Relaxed structures from a DFT study of a Si dangling bond (backed by two Si and one Ge, a centre of the Pb family) near the interface of SiO2 on Si0.75Ge0.25(001) strained to Si

They can include metastable forms and reference structures, such as a clean host or a free molecule. Learned potentials proposed many of the starting structures, and made any amorphous part.

A reaction's end (Ge20H7O69Si113, charge +1), relaxed in r2SCAN:
209
Lattice="10.8886 0 0 0 10.8886 0 0.5327 0.1803 30.2467" pbc="T T T"
O 8.332 2.709 0.245
O 2.818 8.197 0.154
Si 4.408 4.112 0.632
Si 1.661 7.1 0.59
Si 3.938 9.321 0.624
Si 1.281 1.283 0.703
Si 7.452 7.377 0.749
Si 9.144 9.101 0.738
Si 7.254 1.566 0.756
Si 9.447 3.777 0.833
Si 2.816 5.414 1.839
Si 5.583 8.204 1.933
Si 2.827 0.043 1.961
Si 5.687 2.769 2.048
Si 8.323 5.525 1.956
Si 0.097 8.202 1.957
Si 8.295 10.849 2.086
Si 0.049 2.607 2.176
Si 4.205 6.777 3.248
Si 4.215 1.407 3.314
Si 1.503 4.074 3.309
Si 1.47 9.556 3.331
Si 7.002 4.154 3.387
Si 9.7 6.808 3.365
Si 6.852 9.553 3.397
Si 9.613 1.277 3.512
Si 2.87 8.175 4.639
Si 2.878 2.764 4.699
Ge 0.14 5.414 4.747
Ge 5.534 5.45 4.731
Si 8.297 8.191 4.697
Si 8.313 2.76 4.768
Ge 0.125 10.821 4.83
Ge 5.508 10.914 4.775
Ge 1.518 1.4 6.136
Si 4.19 4.084 6.143
Ge 1.534 6.839 6.115
Ge 6.943 6.845 6.131
Si 4.152 9.505 6.124
Ge 6.928 1.415 6.16
Si 9.662 4.064 6.166
Si 9.608 9.481 6.178
Si 11.015 2.731 7.542
Si 5.547 2.763 7.534
Si 8.302 5.436 7.505
Si 2.866 5.452 7.524
Si 5.54 8.2 7.51
Si 11.001 8.157 7.516
Si 2.843 10.878 7.514
Si 8.29 10.893 7.529
Si 4.182 1.388 8.853
Si 9.634 1.378 8.899
Si 1.51 4.076 8.878
Si 6.947 4.092 8.883
Si 4.199 6.838 8.891
Si 9.648 6.796 8.867
Si 1.475 9.52 8.869
Si 6.912 9.541 8.875
Si 8.288 8.169 10.2
Ge 5.521 10.917 10.249
Si 2.88 2.745 10.251
Si 8.3 2.759 10.275
Ge 5.569 5.449 10.27
Ge 10.999 5.408 10.257
Si 2.841 8.203 10.258
Ge 10.992 10.866 10.273
Si 9.592 9.479 11.619
Ge 1.525 1.381 11.657
Ge 6.886 1.428 11.678
Si 4.211 4.084 11.67
Si 9.651 4.074 11.694
Ge 1.504 6.798 11.662
Ge 6.971 6.839 11.68
Si 4.159 9.575 11.658
Si 11.038 2.727 13.032
Si 10.916 8.106 12.991
Si 5.538 8.239 12.976
Si 8.235 10.847 12.956
Si 5.542 2.808 13.133
Si 2.902 5.437 13.056
Si 8.327 5.445 13.086
Si 2.843 10.9 13.105
Si 9.615 1.296 14.24
Si 1.387 9.449 14.29
Si 1.545 4.062 14.401
Si 4.276 6.875 14.361
Si 6.905 9.51 14.384
Si 4.132 1.47 14.507
Si 6.97 4.154 14.498
Si 9.626 6.815 14.499
Si 2.736 8.108 15.635
Si 10.896 10.768 15.59
Ge 5.767 0.255 15.719
Si 8.412 2.696 15.676
Ge 11.065 5.407 15.803
Si 8.267 8.244 15.823
Si 3.014 2.997 15.948
Ge 5.767 5.748 15.852
O 1.086 0.895 16.297
H 4.74 10.363 16.83
Si 10.094 3.623 17.006
Si 4.203 4.613 17.091
Si 1.774 6.545 17.121
Si 9.428 9.777 17.11
Si 7.389 1.244 17.183
Si 3.623 9.344 17.338
Si 0.823 2.001 17.458
O 2.33 2.621 17.45
Ge 6.921 7.201 17.502
O 3.017 5.618 17.649
O 8.388 10.937 17.674
H 2.691 10.283 18.016
O 5.005 3.988 18.36
H 9.63 3.991 18.355
O 1.088 7.225 18.429
O 9.996 8.987 18.426
O 6.814 2.05 18.462
Si 5.301 8.489 18.692
O 11.216 1.197 18.766
Si 6.313 3.444 19.13
O 7.537 4.514 19.14
O 9.571 6.448 19.202
Si 10.626 7.692 19.186
Si 7.991 6.063 19.407
O 5.819 9.873 19.419
O 4.854 7.446 19.868
Si 10.94 1.252 20.362
O 5.852 3.143 20.626
O 9.349 1.2 20.713
O 11.057 8.16 20.666
O 0.694 2.632 20.865
Si 5.617 10.435 20.943
O 4.646 0.827 21.026
O 7.707 6.356 20.983
O 0.72 10.795 20.982
O 3.268 3.014 21.251
Si 4.719 2.381 21.491
Si 4.595 7.672 21.466
O 7.056 10.889 21.478
O 1.588 5.001 21.631
Si 10.946 9.46 21.63
Si 8.594 0.272 21.824
Si 1.783 3.381 21.792
O 3.058 7.288 21.766
O 4.937 9.227 21.789
O 9.364 9.737 21.866
O 5.55 6.721 22.339
Si 7.049 6.133 22.461
Si 2.328 6.089 22.578
O 7.019 4.568 22.894
O 5.226 2.554 23.016
O 0.795 9.177 23.022
O 8.686 0.995 23.253
O 1.502 2.843 23.284
O 3.467 5.248 23.359
O 7.811 6.986 23.598
O 1.333 6.708 23.679
Si 6.221 3.523 23.861
H 1.948 3.236 24.042
Si 0.699 8.094 24.217
O 10.066 7.801 24.589
Si 8.083 1.213 24.732
O 7.206 2.574 24.714
O 5.353 4.399 24.907
Si 3.918 5.129 24.899
Si 8.625 7.237 24.976
O 7.19 10.798 25.141
O 2.756 4.194 25.544
O 1.458 8.665 25.499
O 4.021 6.585 25.577
O 9.335 1.431 25.73
O 8.741 5.817 25.758
O 7.951 8.366 25.928
O 5.436 8.832 25.939
Si 6.879 9.56 26.153
H 2.881 10.647 26.162
O 0.762 2.686 26.379
Si 4.547 7.671 26.663
Si 2.187 9.471 26.695
Si 2.033 3.565 26.847
Si 10.159 2.232 26.862
O 9.36 3.604 27.211
Si 8.974 5.182 27.231
O 3.273 8.421 27.326
O 3.109 2.617 27.585
O 6.921 10.193 27.649
O 5.274 4.165 27.653
O 1.626 4.789 27.808
O 5.42 6.843 27.758
O 1.094 9.96 27.786
O 10.178 6.029 27.938
O 5.373 1.46 27.966
O 10.345 1.19 28.095
O 7.603 5.347 28.063
Si 4.563 2.827 28.252
Si 6.022 5.449 28.33
Si 6.152 0.246 28.717
Si 0.584 5.537 28.786
Si 11.02 10.774 28.798
O 9.911 9.753 29.408
O 1.385 6.744 29.503
O 5.099 10.211 29.535
H 7.701 7.325 29.561
O 7.222 0.945 29.698
O 4.419 3.119 29.842
O 10.933 4.461 29.857
O 5.763 5.373 29.937
H 2.336 2.415 29.967
O 0.952 0.352 30.107

A reaction's end (Ge20H7O69Si113, charge +1), relaxed in r2SCAN:
209
Lattice="10.8886 0 0 0 10.8886 0 0.5327 0.1803 30.2467" pbc="T T T"
O 8.334 2.712 0.247
O 2.82 8.199 0.152
Si 4.407 4.119 0.631
Si 1.661 7.104 0.589
Si 3.94 9.322 0.625
Si 1.285 1.282 0.707
Si 9.144 9.104 0.74
Si 7.254 1.57 0.756
Si 9.449 3.782 0.831
Si 7.456 7.378 0.753
Si 2.816 5.418 1.839
Si 5.585 8.205 1.935
Si 2.831 0.042 1.965
Si 5.687 2.773 2.046
Si 8.326 5.526 1.961
Si 0.099 8.205 1.959
Si 8.295 10.851 2.087
Si 0.053 2.612 2.175
Si 4.208 6.775 3.249
Si 4.221 1.406 3.317
Si 1.508 4.074 3.312
Si 1.474 9.554 3.334
Si 7.005 4.152 3.389
Si 9.705 6.808 3.368
Si 6.857 9.552 3.4
Si 9.618 1.278 3.51
Si 2.874 8.17 4.642
Si 2.882 2.761 4.701
Ge 5.537 5.447 4.733
Si 8.302 8.189 4.701
Si 8.316 2.756 4.769
Ge 0.145 5.412 4.751
Ge 0.128 10.82 4.831
Ge 5.513 10.912 4.78
Ge 1.524 1.394 6.138
Si 4.197 4.078 6.147
Ge 1.541 6.834 6.121
Ge 6.948 6.839 6.133
Si 4.158 9.497 6.125
Ge 6.937 1.41 6.166
Si 9.668 4.059 6.167
Si 9.614 9.477 6.182
Si 11.02 2.724 7.544
Si 5.554 2.757 7.54
Si 2.874 5.445 7.53
Si 8.306 5.428 7.506
Si 5.547 8.194 7.514
Si 11.007 8.152 7.522
Si 2.847 10.866 7.514
Si 8.298 10.887 7.537
Si 4.189 1.369 8.85
Si 9.644 1.372 8.907
Si 1.518 4.065 8.881
Si 6.957 4.084 8.89
Si 4.21 6.83 8.898
Si 9.652 6.789 8.869
Si 1.48 9.513 8.877
Si 6.919 9.533 8.881
Si 2.886 2.721 10.246
Si 8.295 8.161 10.207
Si 8.306 2.747 10.284
Ge 5.582 5.443 10.279
Ge 11.001 5.397 10.255
Si 2.852 8.197 10.263
Ge 5.53 10.909 10.256
Ge 11 10.86 10.287
Si 9.591 9.477 11.63
Ge 1.538 1.37 11.676
Ge 6.895 1.414 11.69
Si 4.231 4.045 11.655
Si 9.661 4.063 11.7
Ge 1.509 6.787 11.654
Ge 6.984 6.833 11.695
Si 4.171 9.563 11.667
Si 11.039 2.713 13.046
Si 2.895 5.38 13.012
Si 10.923 8.098 12.986
Si 5.554 8.238 12.995
Si 8.222 10.824 12.981
Si 5.55 2.789 13.148
Si 8.344 5.434 13.097
Si 2.879 10.904 13.124
Si 9.605 1.288 14.249
Si 4.273 6.801 14.298
Si 1.393 9.454 14.28
Si 1.56 4.045 14.407
Si 6.884 9.529 14.434
Si 4.188 1.442 14.549
Si 6.986 4.14 14.505
Si 9.644 6.816 14.503
Si 2.695 7.997 15.562
Si 10.894 10.761 15.592
Si 8.414 2.686 15.707
Ge 11.117 5.437 15.804
Ge 5.762 5.734 15.847
Si 8.273 8.234 15.822
H 3.948 9.038 15.771
Ge 5.665 0.136 15.893
Si 3.029 2.974 15.953
O 1.063 0.91 16.296
Si 10.112 3.65 17.003
Si 4.224 4.585 17.101
Si 9.437 9.761 17.112
Si 7.373 1.21 17.192
Si 1.828 6.54 17.198
Si 4.072 9.747 17.165
Si 0.821 2.013 17.463
O 2.34 2.605 17.458
Ge 6.943 7.173 17.506
H 2.814 10.461 17.477
O 3.052 5.592 17.7
O 8.402 10.918 17.676
O 5.047 3.959 18.352
H 9.666 4.033 18.353
O 10.024 8.975 18.425
O 6.852 2.021 18.5
O 1.124 7.222 18.481
Si 5.365 8.54 18.655
O 11.206 1.201 18.767
Si 6.343 3.418 19.145
O 7.564 4.493 19.167
O 9.593 6.44 19.203
Si 10.641 7.69 19.206
Si 8.017 6.043 19.414
O 5.903 9.874 19.459
O 4.733 7.537 19.777
Si 10.929 1.25 20.363
O 5.854 3.136 20.636
O 9.34 1.195 20.723
O 11.046 8.159 20.691
O 0.685 2.629 20.867
O 4.652 0.817 21.022
O 7.743 6.356 20.989
Si 5.636 10.431 20.976
O 0.715 10.795 20.984
O 3.263 3.001 21.24
Si 4.548 7.683 21.398
Si 4.715 2.372 21.49
O 1.585 4.992 21.623
Si 10.946 9.465 21.648
O 7.05 10.899 21.558
O 3.022 7.293 21.737
Si 1.781 3.374 21.788
O 4.929 9.214 21.785
Si 8.6 0.28 21.855
O 9.366 9.742 21.891
O 5.513 6.681 22.2
Si 7.011 6.127 22.432
Si 2.315 6.09 22.565
O 6.99 4.565 22.875
O 5.208 2.546 23.02
O 0.804 9.186 23.039
O 8.72 1.011 23.277
O 1.506 2.839 23.282
O 3.464 5.264 23.348
O 7.686 6.991 23.617
O 1.319 6.702 23.668
Si 6.205 3.523 23.854
H 1.948 3.238 24.04
Si 0.656 8.074 24.205
O 10.001 7.773 24.473
Si 8.083 1.226 24.743
O 7.201 2.584 24.706
O 5.339 4.401 24.9
Si 3.908 5.139 24.89
Si 8.576 7.238 24.95
O 7.182 10.811 25.137
O 2.742 4.209 25.536
O 1.345 8.603 25.545
O 4.019 6.596 25.563
O 8.727 5.829 25.747
O 9.317 1.441 25.76
O 7.954 8.382 25.919
O 5.433 8.841 25.939
H 2.806 10.607 26.062
Si 6.875 9.572 26.15
O 0.751 2.701 26.383
Si 4.535 7.682 26.654
Si 2.137 9.453 26.672
Si 2.026 3.579 26.843
Si 10.152 2.249 26.878
O 9.352 3.624 27.217
Si 8.965 5.203 27.225
O 3.252 8.431 27.299
O 3.106 2.633 27.577
O 6.918 10.204 27.646
O 5.274 4.173 27.65
O 1.621 4.805 27.804
O 5.396 6.853 27.758
O 1.092 9.985 27.788
O 10.173 6.047 27.93
O 5.365 1.466 27.967
O 10.347 1.212 28.115
O 7.594 5.374 28.055
Si 4.559 2.837 28.249
Si 6.012 5.463 28.327
Si 6.149 0.254 28.716
Si 0.577 5.551 28.782
Si 11.016 10.787 28.806
O 9.907 9.76 29.409
O 1.38 6.754 29.503
O 5.102 10.214 29.535
H 7.706 7.325 29.565
O 7.22 0.954 29.696
O 4.415 3.13 29.839
O 10.924 4.472 29.849
O 5.759 5.382 29.934
H 2.341 2.405 29.964
O 0.947 0.35 30.121

A reaction's end (Ge20H7O69Si113, charge +1), relaxed in r2SCAN:
209
Lattice="10.8886 0 0 0 10.8886 0 0.5327 0.1803 30.2467" pbc="T T T"
O 8.335 2.711 0.245
O 2.821 8.195 0.154
Si 4.403 4.115 0.63
Si 1.662 7.102 0.589
Si 3.939 9.319 0.627
Si 1.286 1.276 0.704
Si 7.456 7.377 0.749
Si 9.145 9.103 0.738
Si 7.255 1.569 0.754
Si 9.452 3.78 0.828
Si 2.817 5.416 1.84
Si 5.587 8.202 1.934
Si 2.833 0.04 1.964
Si 5.688 2.772 2.044
Si 8.328 5.525 1.956
Si 0.1 8.205 1.957
Si 8.297 10.851 2.085
Si 0.056 2.61 2.17
Si 4.211 6.774 3.248
Si 4.224 1.403 3.313
Si 1.509 4.071 3.31
Si 1.476 9.554 3.333
Si 7.008 4.151 3.385
Si 9.708 6.806 3.363
Si 6.86 9.55 3.396
Si 9.621 1.277 3.507
Si 2.879 8.172 4.639
Si 2.886 2.759 4.697
Ge 0.147 5.411 4.747
Ge 5.543 5.446 4.731
Si 8.306 8.187 4.696
Si 8.32 2.757 4.765
Ge 0.132 10.821 4.83
Ge 5.517 10.91 4.774
Ge 1.53 1.395 6.137
Si 4.202 4.075 6.141
Ge 1.545 6.834 6.114
Ge 6.956 6.838 6.13
Si 4.164 9.499 6.124
Ge 6.941 1.408 6.158
Si 9.67 4.06 6.165
Si 9.62 9.475 6.177
Si 0.137 2.729 7.541
Si 5.561 2.755 7.533
Si 2.878 5.443 7.52
Si 8.315 5.431 7.509
Si 5.555 8.194 7.509
Si 11.014 8.15 7.517
Si 2.855 10.871 7.515
Si 8.304 10.887 7.527
Si 4.197 1.379 8.851
Si 9.651 1.369 8.896
Si 1.519 4.076 8.878
Si 6.961 4.081 8.884
Si 4.218 6.822 8.884
Si 9.663 6.79 8.872
Si 1.49 9.51 8.87
Si 6.932 9.532 8.874
Si 2.891 2.741 10.241
Si 2.858 8.179 10.248
Si 8.308 8.164 10.207
Ge 5.538 10.906 10.246
Si 8.323 2.752 10.273
Ge 5.588 5.44 10.272
Ge 11.016 5.408 10.269
Ge 11.004 10.855 10.273
Ge 1.538 1.381 11.646
Si 4.196 9.53 11.639
Si 9.613 9.473 11.631
Ge 6.923 1.4 11.673
Si 4.211 4.079 11.662
Si 9.669 4.066 11.701
Ge 1.524 6.798 11.678
Ge 6.994 6.826 11.683
Si 11.041 2.701 13.04
Si 10.949 8.12 13.012
Si 5.575 8.22 12.993
Si 8.249 10.818 12.98
Si 5.581 2.829 13.101
Si 2.93 5.438 13.071
Si 8.353 5.442 13.096
Si 2.838 10.849 13.054
Si 4.404 1.203 14.317
Si 9.62 1.283 14.258
Si 1.424 9.448 14.335
Si 1.526 4.081 14.389
Si 4.279 6.887 14.383
Si 6.934 9.487 14.414
Si 6.979 4.152 14.498
Si 9.668 6.812 14.506
H 3.565 1.94 15.536
Si 10.936 10.797 15.625
Si 8.364 2.662 15.669
Si 2.819 8.177 15.697
Ge 11.102 5.435 15.843
Si 8.316 8.224 15.832
Ge 5.797 5.763 15.857
Ge 5.648 10.859 15.905
Si 2.84 3.224 16.156
O 1.081 0.987 16.329
Si 10.002 3.665 16.975
Si 7.314 1.195 17.142
Si 3.973 9.624 17.09
Si 9.441 9.791 17.126
Si 4.257 4.714 17.195
Si 1.819 6.637 17.153
Si 0.685 2.046 17.501
Ge 6.964 7.204 17.533
O 2.142 2.798 17.59
O 8.378 10.942 17.65
O 3.067 5.724 17.716
H 3.058 10.6 17.747
H 9.554 4.057 18.319
O 6.783 2.06 18.415
O 5.028 4.054 18.45
O 1.091 7.284 18.446
O 9.972 9.005 18.462
Si 5.345 8.591 18.635
O 11.105 1.188 18.778
Si 6.339 3.426 19.163
O 7.561 4.494 19.209
O 9.6 6.445 19.213
Si 10.624 7.714 19.21
Si 8.024 6.05 19.432
O 5.922 9.889 19.473
O 4.75 7.55 19.758
Si 10.891 1.254 20.385
O 5.877 3.067 20.645
O 11.039 8.167 20.699
O 9.308 1.213 20.765
O 0.684 2.629 20.849
O 7.762 6.364 21.009
Si 5.627 10.422 20.988
O 0.688 10.805 20.999
O 4.622 0.792 21.056
O 3.27 3.004 21.225
Si 4.551 7.671 21.374
Si 4.708 2.35 21.5
O 1.582 4.987 21.614
O 7.025 10.909 21.6
O 3.023 7.281 21.713
Si 10.928 9.47 21.658
Si 1.784 3.369 21.771
O 4.934 9.193 21.792
Si 8.578 0.277 21.885
O 9.345 9.74 21.897
O 5.504 6.655 22.177
Si 7.003 6.12 22.435
Si 2.313 6.089 22.549
O 6.987 4.556 22.874
O 5.189 2.549 23.031
O 0.787 9.193 23.05
O 8.722 0.996 23.311
O 1.512 2.825 23.263
O 3.456 5.263 23.343
O 7.653 6.984 23.635
O 1.317 6.705 23.651
Si 6.196 3.522 23.857
H 1.954 3.223 24.021
Si 0.643 8.065 24.2
O 9.987 7.754 24.457
O 7.188 2.583 24.714
Si 8.069 1.225 24.764
O 5.334 4.408 24.901
Si 3.899 5.139 24.885
Si 8.563 7.232 24.952
O 7.165 10.812 25.154
O 2.737 4.202 25.53
O 4.004 6.594 25.564
O 1.32 8.581 25.553
O 9.296 1.44 25.79
O 8.721 5.826 25.755
O 7.955 8.382 25.924
O 5.43 8.832 25.945
H 2.787 10.591 26.036
Si 6.869 9.565 26.158
O 0.743 2.698 26.385
Si 4.524 7.677 26.654
Si 2.123 9.443 26.663
Si 2.021 3.577 26.838
Si 10.146 2.251 26.893
O 9.352 3.629 27.234
Si 8.96 5.206 27.233
O 3.242 8.431 27.297
O 3.101 2.633 27.577
O 5.274 4.167 27.652
O 6.914 10.193 27.656
O 1.616 4.806 27.796
O 5.383 6.847 27.76
O 1.088 9.988 27.784
O 10.167 6.052 27.939
O 5.36 1.461 27.968
O 10.352 1.22 28.133
O 7.588 5.378 28.062
Si 4.554 2.833 28.248
Si 6.006 5.46 28.327
Si 6.146 0.251 28.718
Si 0.576 5.55 28.779
Si 11.017 10.785 28.808
O 9.907 9.758 29.408
O 1.383 6.751 29.502
O 5.098 10.216 29.54
H 7.704 7.325 29.562
O 7.218 0.954 29.696
O 4.41 3.126 29.839
O 10.929 4.469 29.848
O 5.753 5.38 29.936
H 2.336 2.396 29.954
O 0.951 0.336 30.127

A reaction's end (Ge20H7O69Si113, charge +1), relaxed in r2SCAN:
209
Lattice="10.8886 0 0 0 10.8886 0 0.5327 0.1803 30.2467" pbc="T T T"
O 2.819 8.2 0.148
O 8.333 2.713 0.241
Si 4.405 4.118 0.628
Si 1.659 7.105 0.583
Si 3.939 9.323 0.619
Si 1.284 1.282 0.701
Si 7.455 7.379 0.746
Si 9.144 9.105 0.735
Si 7.254 1.57 0.751
Si 9.448 3.783 0.823
Si 2.815 5.419 1.835
Si 5.585 8.206 1.93
Si 2.83 0.043 1.96
Si 5.687 2.773 2.043
Si 8.325 5.527 1.954
Si 0.098 8.207 1.954
Si 8.296 10.852 2.083
Si 0.054 2.615 2.167
Si 4.208 6.778 3.244
Si 4.22 1.406 3.311
Si 1.507 4.076 3.306
Si 1.474 9.556 3.329
Si 7.005 4.154 3.383
Si 9.704 6.809 3.361
Si 6.857 9.554 3.393
Si 9.619 1.28 3.504
Si 2.875 8.174 4.638
Si 2.882 2.764 4.696
Ge 0.144 5.414 4.745
Ge 5.538 5.449 4.728
Si 8.302 8.19 4.695
Si 8.317 2.758 4.764
Ge 0.129 10.823 4.826
Ge 5.513 10.913 4.773
Ge 1.526 1.396 6.133
Si 4.197 4.081 6.14
Ge 1.54 6.836 6.113
Ge 6.949 6.842 6.127
Si 4.16 9.501 6.122
Ge 6.936 1.411 6.158
Si 9.669 4.061 6.162
Si 9.615 9.48 6.175
Si 0.133 2.725 7.54
Si 5.554 2.759 7.533
Si 2.873 5.448 7.524
Si 8.309 5.432 7.503
Si 5.549 8.194 7.51
Si 11.009 8.155 7.517
Si 2.852 10.874 7.514
Si 8.297 10.889 7.53
Si 4.193 1.381 8.854
Si 9.644 1.372 8.899
Si 1.519 4.068 8.876
Si 6.958 4.084 8.88
Si 4.209 6.83 8.891
Si 9.657 6.789 8.864
Si 1.485 9.514 8.869
Si 6.922 9.535 8.876
Si 8.299 8.162 10.204
Si 2.887 2.736 10.253
Si 8.309 2.751 10.277
Ge 5.576 5.436 10.272
Ge 11.005 5.399 10.255
Si 2.854 8.197 10.259
Ge 5.536 10.912 10.254
Ge 11.003 10.861 10.277
Si 9.608 9.467 11.624
Ge 1.532 1.376 11.662
Ge 6.905 1.418 11.686
Si 4.23 4.061 11.673
Si 9.661 4.065 11.695
Ge 1.518 6.784 11.654
Ge 6.983 6.823 11.678
Si 4.17 9.57 11.657
Si 11.047 2.722 13.044
Si 2.91 5.417 13.048
Si 10.936 8.09 12.991
Si 5.557 8.24 12.977
Si 8.255 10.836 12.968
Si 5.547 2.78 13.146
Si 8.336 5.43 13.093
Si 2.863 10.903 13.111
Si 9.631 1.289 14.259
Si 4.29 6.859 14.337
Si 1.412 9.44 14.278
Si 1.562 4.054 14.407
Si 6.911 9.516 14.382
Si 4.172 1.427 14.53
Si 6.982 4.126 14.498
Si 9.649 6.795 14.495
Si 10.914 10.738 15.598
Si 8.386 2.65 15.702
Si 2.758 8.112 15.662
Ge 11.089 5.401 15.82
Ge 5.765 5.728 15.839
Si 8.273 8.225 15.803
Si 3.031 2.968 15.948
Ge 5.619 10.958 15.869
O 1.121 0.815 16.351
Si 4.184 9.405 16.876
Si 10.097 3.594 16.985
Si 4.209 4.595 17.093
Si 1.803 6.552 17.145
Si 9.423 9.752 17.099
Si 7.325 1.172 17.171
O 2.335 2.6 17.449
Si 0.83 1.972 17.457
Ge 6.942 7.169 17.483
O 3.03 5.6 17.662
O 8.375 10.9 17.661
O 5.023 3.977 18.356
H 9.678 3.958 18.352
O 10.001 8.968 18.416
O 6.804 2.011 18.464
O 1.107 7.218 18.452
Si 5.352 8.574 18.657
O 11.184 1.214 18.779
Si 6.323 3.412 19.124
O 7.553 4.481 19.137
H 3.065 10.887 19.115
O 9.583 6.428 19.18
Si 10.631 7.68 19.183
H 2.526 10.377 19.175
Si 8.012 6.027 19.4
O 5.897 9.894 19.458
O 4.743 7.548 19.77
Si 10.909 1.254 20.372
O 5.853 3.133 20.624
O 9.319 1.198 20.728
O 11.032 8.152 20.672
O 0.673 2.624 20.89
O 4.643 0.826 21.034
O 7.739 6.34 20.973
Si 5.623 10.44 20.977
O 0.685 10.791 20.988
O 3.259 3.01 21.232
Si 4.549 7.687 21.391
Si 4.711 2.383 21.486
O 1.577 4.989 21.637
Si 10.921 9.452 21.635
O 7.033 10.905 21.572
O 3.026 7.284 21.726
Si 1.779 3.37 21.796
O 4.916 9.22 21.781
Si 8.587 0.273 21.856
O 9.339 9.727 21.876
O 5.52 6.693 22.197
Si 7.015 6.129 22.423
Si 2.32 6.088 22.565
O 6.991 4.57 22.873
O 5.202 2.562 23.016
O 0.781 9.173 23.025
O 8.727 0.993 23.283
O 1.526 2.83 23.291
O 3.474 5.266 23.346
O 7.709 6.993 23.598
O 1.336 6.706 23.676
Si 6.207 3.528 23.852
H 1.971 3.234 24.044
Si 0.662 8.075 24.205
O 10.016 7.76 24.502
Si 8.082 1.223 24.742
O 7.204 2.583 24.696
O 5.346 4.404 24.905
Si 3.913 5.139 24.89
Si 8.578 7.234 24.947
O 7.176 10.813 25.139
O 2.747 4.207 25.533
O 1.364 8.63 25.527
O 4.018 6.595 25.566
O 8.71 5.823 25.745
O 9.314 1.44 25.762
O 7.948 8.38 25.909
O 5.429 8.841 25.94
Si 6.872 9.57 26.147
H 2.827 10.62 26.085
O 0.751 2.702 26.382
Si 4.534 7.681 26.656
Si 2.146 9.462 26.673
Si 2.027 3.579 26.839
Si 10.151 2.249 26.877
O 9.35 3.623 27.215
Si 8.961 5.201 27.222
O 3.25 8.429 27.302
O 3.106 2.632 27.575
O 6.919 10.2 27.644
O 5.274 4.173 27.65
O 1.623 4.807 27.799
O 5.398 6.853 27.758
O 1.092 9.985 27.785
O 10.173 6.047 27.919
O 5.367 1.466 27.964
O 10.348 1.214 28.115
O 7.595 5.372 28.061
Si 4.56 2.837 28.247
Si 6.013 5.463 28.327
Si 6.149 0.253 28.712
Si 0.576 5.552 28.773
Si 11.016 10.787 28.803
O 9.906 9.76 29.404
O 1.377 6.755 29.498
O 5.099 10.215 29.53
H 7.704 7.327 29.559
O 7.22 0.952 29.693
O 4.414 3.128 29.837
O 10.92 4.473 29.84
O 5.757 5.382 29.934
H 2.338 2.402 29.953
O 0.945 0.347 30.12
